Relaxed surfaces of MnCo5Ga6 (Immm)

Miller indices refer to the conventional cell with roughly a = 4.0 Å, b = 6.0 Å, c = 12.1 Å. A slab's termination, or an adsorbate's site, needn't be the most stable one. Unless it was free, the lattice is the bulk crystal's, which may come from another functional.

A (123) slab with Cl added as an adsorbate (1 Cl, 40 Co, 48 Ga and 8 Mn atoms, net moment 0.1 μB), relaxed in RPBE with the first 48 atoms held:
97
Lattice="10.1706 0 0 -0.3472 14.2639 0 0 0 20.6597" pbc="T T F"
Ga 7.648 0.013 5.551
Ga 5.892 4.623 5.642
Ga 7.475 7.145 5.551
Ga 5.718 11.755 5.642
Ga 4.284 2.292 5.836
Ga 9.318 2.415 5.782
Ga 0.895 4.568 5.792
Ga 2.587 7.025 5.794
Ga 4.11 9.424 5.836
Ga 9.145 9.547 5.782
Ga 0.722 11.7 5.792
Ga 2.414 14.157 5.794
Mn -0.096 7.049 5.892
Mn -0.269 14.181 5.892
Co 1.697 2.173 6.071
Co 6.812 2.326 6.053
Co 3.404 4.662 6.056
Co 8.445 4.809 6.09
Co 5.092 7.03 6.1
Co 1.524 9.304 6.071
Co 6.639 9.458 6.053
Co 3.23 11.794 6.056
Co 8.272 11.941 6.09
Co 4.918 14.162 6.1
Mn 6.771 5.896 7.874
Mn 6.597 13.028 7.874
Co 8.562 1.013 8.033
Ga 5.99 1.194 8.05
Ga 7.704 3.416 8.035
Ga 2.575 3.458 8.005
Ga 4.148 5.866 8.032
Co 8.389 8.145 8.033
Ga 5.817 8.326 8.05
Ga 7.531 10.548 8.035
Ga 2.401 10.59 8.005
Ga 3.974 12.998 8.032
Ga 0.947 1.112 8.096
Co 3.472 1.1 8.066
Co 0.05 3.468 8.053
Co 5.12 3.547 8.115
Ga 9.371 5.829 8.089
Co 1.676 5.873 8.06
Ga 0.774 8.244 8.096
Co 3.298 8.232 8.066
Co -0.123 10.6 8.053
Co 4.946 10.679 8.115
Co 1.503 13.005 8.06
Ga 9.198 12.96 8.089
Co 5.068 6.982 10.042
Co 4.871 14.118 10.045
Ga 4.352 2.196 10.109
Co 6.871 2.298 10.091
Ga 9.395 2.28 10.06
Co 1.777 2.375 10.125
Ga 0.793 4.69 10.063
Ga 6.018 4.66 10.127
Co 8.488 4.658 10.098
Co -0.058 7.065 10.107
Ga 2.496 7.086 10.107
Ga 4.182 9.334 10.091
Co 6.713 9.421 10.094
Ga 9.232 9.424 10.086
Co 1.61 9.493 10.127
Ga 0.606 11.803 10.111
Ga 5.819 11.81 10.107
Co 8.304 11.789 10.093
Co -0.226 14.18 10.104
Ga 2.286 14.24 10.123
Ga 7.42 14.211 10.142
Ga 7.609 7.077 10.201
Mn 3.396 4.613 10.284
Mn 3.207 11.769 10.281
Co 4.877 10.621 12.039
Co 3.525 1.066 12.107
Co 8.643 1.223 12.085
Co 5.077 3.49 12.06
Co 1.734 5.678 12.052
Co 6.751 5.837 12.125
Co 3.395 8.21 12.094
Co 1.553 12.858 12.077
Co 6.583 13.037 12.086
Ga 0.953 8.05 12.24
Co 8.543 8.408 12.17
Ga 7.315 10.706 12.225
Ga 6.05 1.116 12.327
Mn 0.093 3.468 12.264
Ga 9.276 5.942 12.35
Ga 5.899 8.231 12.309
Ga 1.024 0.98 12.377
Ga 7.584 3.489 12.366
Mn -0.079 10.605 12.405
Ga 9.097 13.108 12.357
Ga 4.266 5.893 12.512
Ga 4.102 13.036 12.513
Ga 2.698 3.37 12.614
Ga 2.528 10.517 12.604
Cl 9.072 9.442 14.242

A (123) slab with Cl added as an adsorbate (1 Cl, 40 Co, 48 Ga and 8 Mn atoms, net moment 0.6 μB), relaxed in RPBE with the first 48 atoms held:
97
Lattice="10.1706 0 0 -0.3472 14.2639 0 0 0 20.6597" pbc="T T F"
Ga 7.648 0.013 5.551
Ga 5.892 4.623 5.642
Ga 7.475 7.145 5.551
Ga 5.718 11.755 5.642
Ga 4.284 2.292 5.836
Ga 9.318 2.415 5.782
Ga 0.895 4.568 5.792
Ga 2.587 7.025 5.794
Ga 4.11 9.424 5.836
Ga 9.145 9.547 5.782
Ga 0.722 11.7 5.792
Ga 2.414 14.157 5.794
Mn -0.096 7.049 5.892
Mn -0.269 14.181 5.892
Co 1.697 2.173 6.071
Co 6.812 2.326 6.053
Co 3.404 4.662 6.056
Co 8.445 4.809 6.09
Co 5.092 7.03 6.1
Co 1.524 9.304 6.071
Co 6.639 9.458 6.053
Co 3.23 11.794 6.056
Co 8.272 11.941 6.09
Co 4.918 14.162 6.1
Mn 6.771 5.896 7.874
Mn 6.597 13.028 7.874
Co 8.562 1.013 8.033
Ga 5.99 1.194 8.05
Ga 7.704 3.416 8.035
Ga 2.575 3.458 8.005
Ga 4.148 5.866 8.032
Co 8.389 8.145 8.033
Ga 5.817 8.326 8.05
Ga 7.531 10.548 8.035
Ga 2.401 10.59 8.005
Ga 3.974 12.998 8.032
Ga 0.947 1.112 8.096
Co 3.472 1.1 8.066
Co 0.05 3.468 8.053
Co 5.12 3.547 8.115
Ga 9.371 5.829 8.089
Co 1.676 5.873 8.06
Ga 0.774 8.244 8.096
Co 3.298 8.232 8.066
Co -0.123 10.6 8.053
Co 4.946 10.679 8.115
Co 1.503 13.005 8.06
Ga 9.198 12.96 8.089
Co 5.051 6.976 10.042
Co 4.878 14.108 10.043
Ga 4.358 2.201 10.104
Co 6.883 2.291 10.086
Ga 9.412 2.306 10.117
Co 1.781 2.361 10.139
Ga 0.778 4.659 10.127
Ga 6.01 4.659 10.117
Co 8.48 4.661 10.092
Co -0.046 7.044 10.1
Ga 2.468 7.121 10.114
Ga 7.589 7.079 10.146
Ga 4.183 9.328 10.109
Co 6.702 9.427 10.095
Ga 9.227 9.411 10.059
Co 1.606 9.513 10.126
Ga 0.624 11.83 10.068
Ga 5.848 11.789 10.127
Co 8.322 11.782 10.097
Co -0.233 14.198 10.101
Ga 2.295 14.223 10.109
Ga 7.415 14.189 10.146
Mn 3.397 4.655 10.274
Mn 3.225 11.754 10.286
Co 1.767 5.746 12.049
Co 3.531 1.038 12.084
Co 8.619 1.175 12.087
Co 5.089 3.49 12.055
Co 6.765 5.864 12.089
Co 3.364 8.204 12.109
Co 8.476 8.361 12.085
Co 4.91 10.62 12.059
Co 1.565 12.832 12.068
Co 6.59 12.983 12.106
Ga 1.037 0.945 12.324
Ga 6.042 1.086 12.324
Ga 7.566 3.501 12.299
Ga 9.255 5.981 12.296
Ga 5.889 8.235 12.328
Mn -0.071 10.603 12.261
Ga 0.86 8.116 12.369
Ga 7.412 10.63 12.37
Ga 9.101 13.065 12.36
Ga 2.717 3.341 12.527
Mn 0.088 3.467 12.544
Ga 4.296 5.906 12.516
Ga 4.11 13.019 12.525
Ga 2.531 10.509 12.617
Cl -0.053 3.568 14.755

A (123) slab (40 Co, 48 Ga and 8 Mn atoms), relaxed in RPBE with the first 48 atoms held:
96
Lattice="10.1706 0 0 -0.3472 14.2639 0 0 0 20.6597" pbc="T T F"
Ga 7.648 0.013 5.551
Ga 5.892 4.623 5.642
Ga 7.475 7.145 5.551
Ga 5.718 11.755 5.642
Ga 4.284 2.292 5.836
Ga 9.318 2.415 5.782
Ga 0.895 4.568 5.792
Ga 2.587 7.025 5.794
Ga 4.11 9.424 5.836
Ga 9.145 9.547 5.782
Ga 0.722 11.7 5.792
Ga 2.414 14.157 5.794
Mn -0.096 7.049 5.892
Mn -0.269 14.181 5.892
Co 1.697 2.173 6.071
Co 6.812 2.326 6.053
Co 3.404 4.662 6.056
Co 8.445 4.809 6.09
Co 5.092 7.03 6.1
Co 1.524 9.304 6.071
Co 6.639 9.458 6.053
Co 3.23 11.794 6.056
Co 8.272 11.941 6.09
Co 4.918 14.162 6.1
Mn 6.771 5.896 7.874
Mn 6.597 13.028 7.874
Co 8.562 1.013 8.033
Ga 5.99 1.194 8.05
Ga 7.704 3.416 8.035
Ga 2.575 3.458 8.005
Ga 4.148 5.866 8.032
Co 8.389 8.145 8.033
Ga 5.817 8.326 8.05
Ga 7.531 10.548 8.035
Ga 2.401 10.59 8.005
Ga 3.974 12.998 8.032
Ga 0.947 1.112 8.096
Co 3.472 1.1 8.066
Co 0.05 3.468 8.053
Co 5.12 3.547 8.115
Ga 9.371 5.829 8.089
Co 1.676 5.873 8.06
Ga 0.774 8.244 8.096
Co 3.298 8.232 8.066
Co -0.123 10.6 8.053
Co 4.946 10.679 8.115
Co 1.503 13.005 8.06
Ga 9.198 12.96 8.089
Co 5.051 6.975 10.043
Co 4.878 14.107 10.044
Ga 4.354 2.195 10.11
Co 6.873 2.29 10.093
Ga 9.398 2.278 10.063
Co 1.782 2.376 10.126
Co 8.496 4.649 10.1
Ga 0.801 4.694 10.07
Ga 6.024 4.656 10.127
Co -0.05 7.055 10.107
Ga 2.466 7.106 10.124
Ga 4.18 9.327 10.11
Co 6.699 9.422 10.093
Ga 9.224 9.41 10.063
Co 1.608 9.508 10.126
Ga 0.627 11.826 10.07
Ga 5.85 11.788 10.127
Co 8.322 11.781 10.1
Co -0.223 14.187 10.107
Ga 2.293 14.238 10.124
Ga 7.596 7.063 10.153
Ga 7.423 14.195 10.154
Mn 3.402 4.627 10.285
Mn 3.228 11.759 10.286
Co 3.531 1.064 12.107
Co 8.647 1.217 12.089
Co 5.08 3.493 12.059
Co 1.727 5.713 12.07
Co 6.769 5.862 12.104
Co 3.358 8.195 12.107
Co 8.473 8.349 12.088
Co 4.906 10.625 12.058
Co 1.554 12.844 12.07
Co 6.594 12.992 12.104
Ga 6.061 1.099 12.322
Mn 0.098 3.474 12.265
Ga 5.887 8.231 12.323
Mn -0.077 10.604 12.265
Ga 1.026 0.975 12.378
Ga 7.585 3.498 12.363
Ga 9.277 5.954 12.368
Ga 0.853 8.107 12.38
Ga 7.411 10.63 12.365
Ga 9.103 13.085 12.367
Ga 4.281 5.9 12.516
Ga 4.106 13.032 12.517
Ga 2.697 3.376 12.606
Ga 2.524 10.507 12.606

A (100) slab (30 Co, 36 Ga and 6 Mn atoms), relaxed in r2SCAN:
72
Lattice="5.8733 0 0 0 12.1524 0 0 0 24.4102" pbc="T T F"
Mn 0 0 6.939
Ga 1.283 6.076 6.88
Ga 4.59 6.076 6.88
Ga 1.577 2.126 7.02
Ga 4.296 2.126 7.02
Ga 1.577 10.026 7.02
Ga 4.296 10.026 7.02
Co 2.937 0 7.148
Co 0 3.986 7.186
Co 0 8.166 7.186
Co 2.937 4.269 7.261
Co 2.937 7.884 7.261
Ga 1.544 0 9.11
Ga 4.329 0 9.11
Mn 2.937 6.076 9.061
Co 0 1.923 9.228
Co 2.937 2.041 9.197
Ga 1.401 3.979 9.174
Ga 4.472 3.979 9.174
Co 0 6.076 9.17
Ga 1.401 8.174 9.174
Ga 4.472 8.174 9.174
Co 2.937 10.111 9.197
Co 0 10.229 9.228
Mn 0 0 11.183
Co 2.937 0 11.212
Ga 1.525 2.084 11.19
Ga 4.348 2.084 11.19
Co 0 4.025 11.219
Co 2.937 4.148 11.211
Ga 1.384 6.076 11.167
Ga 4.489 6.076 11.167
Co 2.937 8.005 11.211
Co 0 8.127 11.219
Ga 1.525 10.069 11.19
Ga 4.348 10.069 11.19
Ga 1.552 0 13.244
Ga 4.321 0 13.244
Co 0 1.928 13.199
Co 2.937 2.051 13.191
Ga 1.411 3.993 13.22
Ga 4.462 3.993 13.22
Co 0 6.076 13.198
Mn 2.937 6.076 13.227
Ga 1.411 8.16 13.22
Ga 4.462 8.16 13.22
Co 2.937 10.101 13.191
Co 0 10.224 13.199
Co 2.937 0 15.241
Ga 1.536 2.097 15.236
Ga 4.337 2.097 15.236
Co 0 4.035 15.213
Co 2.937 4.153 15.182
Co 2.937 7.999 15.182
Co 0 8.117 15.213
Ga 1.536 10.055 15.236
Ga 4.337 10.055 15.236
Mn 0 0 15.349
Ga 1.392 6.076 15.301
Ga 4.481 6.076 15.301
Co 0 1.807 17.149
Co 0 10.345 17.149
Co 2.937 2.09 17.224
Co 2.937 10.062 17.224
Co 0 6.076 17.263
Ga 1.359 3.95 17.39
Ga 4.514 3.95 17.39
Ga 1.359 8.202 17.39
Ga 4.514 8.202 17.39
Ga 1.653 0 17.53
Ga 4.22 0 17.53
Mn 2.937 6.076 17.473

A (001) slab (10 Co, 12 Ga and 2 Mn atoms, net moment 2.2 μB), relaxed in r2SCAN with the first 8 atoms held:
24
Lattice="4.0521 0 0 0 5.8733 0 0 0 24.5138" pbc="T T F"
Co 2.026 0 11.298
Ga 0 1.366 11.298
Mn 2.026 2.937 11.298
Ga 0 4.507 11.298
Co 0 2.937 13.216
Co 0 0 13.361
Ga 2.026 1.412 13.38
Ga 2.026 4.461 13.38
Co 2.026 0 7.19
Ga 0 1.474 7.164
Co 2.026 2.937 7.242
Ga 0 4.399 7.164
Ga 2.026 1.431 9.178
Ga 2.026 4.442 9.178
Co 0 0 9.287
Co 0 2.937 9.439
Ga 0 1.503 15.294
Co 2.026 2.937 15.266
Ga 0 4.37 15.294
Co 2.026 0 15.417
Co 0 2.937 17.208
Mn 0 0 17.511
Ga 2.026 1.614 17.506
Ga 2.026 4.259 17.506

A (112) slab (40 Co, 48 Ga and 8 Mn atoms), relaxed in r2SCAN:
96
Lattice="7.1355 0 0 -2.5333 13.8628 0 0 0 25.9751" pbc="T T F"
Mn 1.361 3.283 7.04
Ga 0.025 5.792 7.445
Ga 5.883 3.396 7.528
Ga -1.383 13.032 7.504
Ga 4.716 10.45 7.762
Co -0.033 1.276 7.891
Co -1.322 7.876 7.868
Ga 4.738 0.738 8.145
Ga 3.393 7.656 8.091
Co 4.818 5.572 8.202
Co 3.562 12.532 8.283
Co 3.75 3.079 8.643
Ga 2.444 5.135 8.72
Co 2.563 9.946 8.682
Ga 1.224 12.024 8.694
Co 1.197 7.292 8.993
Ga 0.206 9.529 9.005
Co 2.558 0.287 9.057
Ga 1.49 2.447 9.413
Co -1.126 11.559 9.582
Co 0.108 4.525 9.657
Ga -1.013 6.736 9.945
Mn 4.902 9.032 9.914
Ga -2.301 13.739 9.949
Mn 6.112 2.141 9.968
Ga 4.858 4.363 10.359
Ga 3.615 11.291 10.37
Co 3.647 6.54 10.592
Co 2.396 13.456 10.632
Ga 3.693 1.744 10.71
Ga 2.402 8.675 10.686
Co 1.265 10.835 11.03
Co 2.528 3.941 11.057
Ga 1.284 6.056 11.175
Ga 0.043 12.958 11.207
Co 0.129 8.276 11.498
Co 1.43 1.293 11.586
Ga 0.209 3.502 11.824
Ga -1.049 10.448 11.772
Co -1.019 5.629 12.069
Co -2.275 12.554 12.078
Ga 4.968 7.836 12.235
Ga 6.239 0.878 12.294
Co 4.923 2.974 12.491
Co 3.677 9.929 12.477
Ga 3.789 5.194 12.743
Ga 2.513 12.118 12.757
Mn 3.796 0.508 13.006
Mn 2.537 7.447 12.97
Ga 2.545 2.761 13.233
Ga 1.287 9.7 13.218
Co 1.41 4.981 13.485
Co 0.123 11.889 13.499
Ga 1.365 0.12 13.74
Ga 0.094 7.077 13.682
Co 0.217 2.327 13.906
Co -1.06 9.264 13.898
Ga 6.124 4.454 14.151
Ga 4.849 11.37 14.204
Co 4.903 6.663 14.39
Co 3.671 13.542 14.478
Ga 5.05 1.899 14.8
Ga 3.757 8.86 14.768
Co 3.805 4.014 14.918
Co 2.535 10.983 14.946
Ga 2.641 6.211 15.265
Co 1.404 8.362 15.344
Ga 1.398 13.143 15.29
Co 2.687 1.415 15.384
Ga 1.475 3.592 15.616
Ga 0.185 10.527 15.606
Ga 0.211 1.219 16.031
Mn 0.221 5.814 16.008
Ga -1.035 8.079 16.027
Mn -1.103 12.786 16.062
Co 6.226 3.43 16.318
Co 4.926 10.259 16.394
Ga 4.843 5.508 16.563
Co 3.775 7.668 16.918
Co 5.136 0.663 16.982
Ga 3.594 12.29 16.971
Ga 3.889 2.82 17.256
Co 2.583 4.876 17.333
Ga 2.576 9.794 17.282
Co 1.237 11.873 17.293
Co 0.237 9.286 17.693
Co 1.515 2.383 17.773
Ga 1.595 7.217 17.831
Ga 2.941 0.299 17.884
Co 0.52 0.079 18.108
Co -0.769 6.68 18.084
Ga -0.916 11.368 18.213
Ga 0.451 4.559 18.448
Ga 6.308 2.163 18.531
Ga 5.183 8.786 18.471
Mn 4.972 4.671 18.936

A (011) slab (20 Co, 24 Ga and 4 Mn atoms), relaxed in r2SCAN:
48
Lattice="4.0521 0 0 0 13.4972 0 0 0 24.8561" pbc="T T F"
Mn 2.026 7.213 6.888
Ga 0 5.321 7.691
Ga 2.026 11.944 7.765
Co 2.026 0.793 8.187
Co 0 7.629 8.21
Ga 0 10.002 8.346
Ga 2.026 3.255 8.486
Co 2.026 5.696 8.93
Co 0 12.479 8.887
Ga 0 1.443 9.266
Ga 2.026 8.216 9.368
Co 0 3.921 9.761
Co 2.026 10.648 9.831
Ga 0 6.379 10.238
Ga 2.026 13.111 10.254
Co 2.026 2.019 10.669
Co 0 8.788 10.677
Ga 2.026 4.446 11.007
Ga 0 11.212 10.971
Co 0 0.107 11.624
Co 2.026 6.846 11.653
Ga 0 2.571 11.925
Ga 2.026 9.318 11.964
Mn 0 5.115 12.423
Mn 2.026 11.861 12.435
Ga 2.026 0.907 12.932
Ga 0 7.657 12.894
Co 2.026 3.371 13.233
Co 0 10.129 13.204
Ga 0 12.529 13.85
Ga 2.026 5.763 13.886
Co 0 1.459 14.188
Co 2.026 8.187 14.181
Ga 0 3.864 14.604
Ga 2.026 10.596 14.619
Co 0 6.327 15.026
Co 2.026 13.054 15.096
Ga 0 8.759 15.49
Ga 2.026 2.035 15.591
Co 0 11.279 15.928
Co 2.026 4.496 15.97
Ga 0 0.223 16.372
Ga 2.026 6.973 16.511
Co 2.026 9.347 16.647
Co 0 2.685 16.67
Ga 0 5.031 17.093
Ga 2.026 11.654 17.167
Mn 0 9.762 17.97
